Relaxed surfaces of HfPt2Li2Ag (P4/mmm)

Miller indices refer to the conventional cell with roughly a = 3.1 Å, c = 9.4 Å. A slab's termination, or an adsorbate's site, needn't be the most stable one. Unless it was free, the lattice is the bulk crystal's, which may come from another functional.

A (001) slab (2 Ag, 2 Hf, 4 Li and 4 Pt atoms), relaxed in PBEsol with the first 6 atoms held:
12
Lattice="3.2933 0 0 0 3.2933 0 0 0 30.7131" pbc="T T F"
Hf 0 0 11.771
Pt 1.647 1.647 13.257
Li 0 0 14.671
Ag 1.647 1.647 16.042
Li 0 0 17.414
Pt 1.647 1.647 18.827
Ag 1.647 1.647 7.488
Li 0 0 8.77
Pt 1.647 1.647 10.284
Hf 0 0 20.346
Pt 1.647 1.647 21.808
Li 0 0 23.31

A (001) slab (4 Ag, 4 Hf, 8 Li and 8 Pt atoms), relaxed in PBEsol:
24
Lattice="3.2933 0 0 0 6.5866 0 0 0 32.0845" pbc="T T F"
Ag 1.647 4.94 7.526
Li 0 0.145 8.692
Li 0 3.148 8.692
Pt 1.647 4.94 10.24
Pt 1.647 1.647 10.303
Hf 0 0 11.733
Hf 0 3.293 11.733
Pt 1.647 4.94 13.234
Pt 1.647 1.647 13.262
Li 0 3.305 14.656
Li 0 6.575 14.656
Ag 1.647 1.647 16.047
Ag 1.647 4.94 16.038
Li 0 0.011 17.428
Li 0 3.282 17.428
Pt 1.647 4.94 18.823
Pt 1.647 1.647 18.851
Hf 0 0 20.351
Hf 0 3.293 20.351
Pt 1.647 1.647 21.845
Pt 1.647 4.94 21.782
Li 0 3.439 23.392
Li 0 6.441 23.392
Ag 1.647 1.647 24.558
